Relaxed crystal structures

SrGa2O(BO3)2 (R-3c), relaxed in r2SCAN:
{"group": "R-3c", "cell": {"a": 4.953, "c": 49.653}, "sites": [["Sr", "6b", 0, 0, 0], ["Ga", "12c", 0, 0, 0.2149], ["B", "12c", 0, 0, 0.1332], ["O", "6a", 0, 0, 0.25], ["O", "36f", 0.3736, 0.4119, 0.0322]]}
